Relaxed point defects in Sr2Bi2S5 (Pnma)

Each is one defect in a periodic cell, named by the atoms that it adds and removes. Nearby atoms may have rearranged, and its site needn't be the most stable one. Unless it was free, the lattice is the bulk crystal's, which may come from another functional.

One S vacancy (Bi24S59Sr24), relaxed in HSE06+D3(BJ):
107
Lattice="0 0 -10.9342 0 -12.1625 0 -20.0871 0 0" pbc="T T T"
S -14.894 -5.118 -10.86
Sr -2.039 -3.041 -10.854
S -14.894 -0.963 -10.86
Sr -2.052 -11.16 -10.848
Sr -2.052 -7.083 -10.848
S -8.467 -9.122 -10.373
S -8.485 -5.055 -10.377
S -8.485 -1.026 -10.377
Bi -12.785 -9.122 -9.951
Bi -12.697 -5.105 -9.67
Bi -12.697 -0.976 -9.67
S -0.501 -9.122 -9.272
S -0.413 -5.046 -9.281
S -0.413 -1.035 -9.281
S -17.355 -11.1 -8.989
S -17.355 -7.144 -8.989
S -17.373 -3.041 -8.951
Sr -5.772 -9.122 -8.915
Sr -5.783 -5.072 -8.918
Sr -5.783 -1.009 -8.918
Bi -9.624 -11.04 -8.751
Bi -9.624 -7.204 -8.751
Bi -9.522 -3.041 -8.775
S -3.484 -11.158 -8.284
S -3.484 -7.086 -8.284
S -3.476 -3.041 -8.289
S -13.537 -11.102 -8.164
S -13.537 -7.142 -8.164
S -13.53 -3.041 -8.141
Bi -19.547 -3.041 -7.667
Bi -19.503 -11.133 -7.619
Bi -19.503 -7.111 -7.619
S -7.412 -11.143 -7.472
S -7.412 -7.1 -7.472
Sr -15.75 -5.091 -7.483
Sr -15.75 -0.99 -7.483
Sr -15.737 -9.122 -7.393
S -7.375 -3.041 -7.433
S -10.521 -5.087 -7.109
S -10.521 -0.994 -7.109
S -10.391 -9.122 -6.952
Bi -2.671 -9.122 -6.727
Bi -2.685 -5.066 -6.715
Bi -2.685 -1.015 -6.715
S -18.467 -9.122 -5.995
S -18.449 -5.14 -5.999
S -18.449 -0.942 -5.999
Sr -12.077 -11.146 -5.576
Sr -12.077 -7.097 -5.576
Sr -12.064 -3.041 -5.588
S -4.847 -9.122 -5.54
S -4.865 -5.069 -5.544
S -4.865 -1.013 -5.544
Sr -7.914 -9.122 -5.399
Sr -8.022 -5.084 -5.438
S -15.231 -3.041 -5.374
Sr -8.022 -0.997 -5.438
S -15.198 -11.148 -5.3
S -15.198 -7.095 -5.3
S -1.575 -11.139 -4.881
S -1.575 -7.104 -4.881
S -1.583 -3.041 -4.877
Bi -17.416 -3.041 -4.214
Bi -17.38 -11.148 -4.118
Bi -17.38 -7.096 -4.118
S -9.589 -11.139 -3.881
S -9.589 -7.105 -3.881
S -9.585 -3.041 -3.911
S -12.719 -5.05 -3.561
S -12.719 -1.032 -3.561
S -12.693 -9.122 -3.527
Sr -4.318 -11.149 -3.407
Sr -4.318 -7.095 -3.407
Sr -4.331 -3.041 -3.408
Bi -0.554 -9.122 -3.283
Bi -0.532 -5.054 -3.258
Bi -0.532 -1.027 -3.258
S -6.579 -9.122 -2.797
S -6.597 -5.082 -2.845
S -6.597 -0.999 -2.845
S -16.605 -5.043 -2.623
S -16.605 -1.038 -2.623
S -16.47 -9.122 -2.407
Bi -10.51 -9.122 -2.247
Bi -10.565 -5.048 -2.23
Bi -10.565 -1.033 -2.23
Sr -14.245 -11.18 -2.074
Sr -14.245 -7.064 -2.074
Sr -14.313 -3.041 -2.032
S -2.683 -9.122 -1.929
S -2.684 -5.063 -1.938
S -2.684 -1.018 -1.938
S -19.644 -11.172 -1.588
S -19.644 -7.072 -1.588
S -19.634 -3.041 -1.58
Bi -7.395 -11.177 -1.254
Bi -7.395 -7.067 -1.254
Bi -7.418 -3.041 -1.242
S -11.591 -11.19 -0.628
S -11.591 -7.054 -0.628
S -11.633 -3.041 -0.598
S -5.188 -11.159 -0.104
S -5.188 -7.085 -0.104
S -5.203 -3.041 -0.11
Sr -18.208 -9.122 -0.045
Sr -18.018 -5.069 -0.043
Sr -18.018 -1.012 -0.043
